Relaxed structures: Cmcm BaPd(010) on P63mc AlN(10-10)

3 cells of BaPd(010) on 4 of AlN(10-10), with [10-1] along [1-210]; the film is strained by +4.9% and −3.3% in the plane and −0.7% along its normal. The learned potential PET-MAD placed the film on the substrate, for up to three pairs of terminations. DFT then relaxed up to 6 Å on each side of the interface, with the rest of the substrate held and the rest of the film rigid, and the same atoms of each slab alone.

The strained slab of Cmcm BaPd(010) alone (12 Ba and 12 Pd atoms), relaxed in r2SCAN+rVV10:
24
Lattice="-6.2031 0 0 -3.1016 -9.9436 0 0 0 22.4" pbc="T T F"
Ba -3.275 -9.439 6.578
Ba -6.376 -6.127 6.578
Ba -3.272 -2.812 6.578
Pd -6.374 -9.437 7.534
Pd -3.274 -6.125 7.535
Pd -6.383 -2.81 7.536
Pd -7.926 -7.782 9.082
Pd -4.825 -4.465 9.078
Pd -1.725 -1.15 9.085
Ba -4.825 -7.783 9.9
Ba -1.723 -4.469 9.899
Ba -4.825 -1.155 9.898
Ba -7.927 -7.786 12.458
Ba -4.825 -4.471 12.458
Ba -1.724 -1.157 12.458
Pd -4.825 -7.779 13.285
Pd -1.723 -4.465 13.285
Pd -4.825 -1.15 13.285
Pd -3.277 -9.439 14.764
Pd -6.379 -6.125 14.764
Pd -3.277 -2.81 14.764
Ba -6.376 -9.438 15.769
Ba -3.275 -6.124 15.769
Ba -6.376 -2.809 15.769
